Relaxed crystal structures

ThCo11 (I41/amd), relaxed in r2SCAN:
{"group": "I4_1/amd", "origin": 2, "cell": {"a": 9.797, "c": 6.26}, "sites": [["Th", "4a", 0, 0.75, 0.125], ["Co", "4b", 0, 0.25, 0.375], ["Co", "32i", 0.1246, 0.0457, 0.1848], ["Co", "8d", 0, 0, 0.5]]}
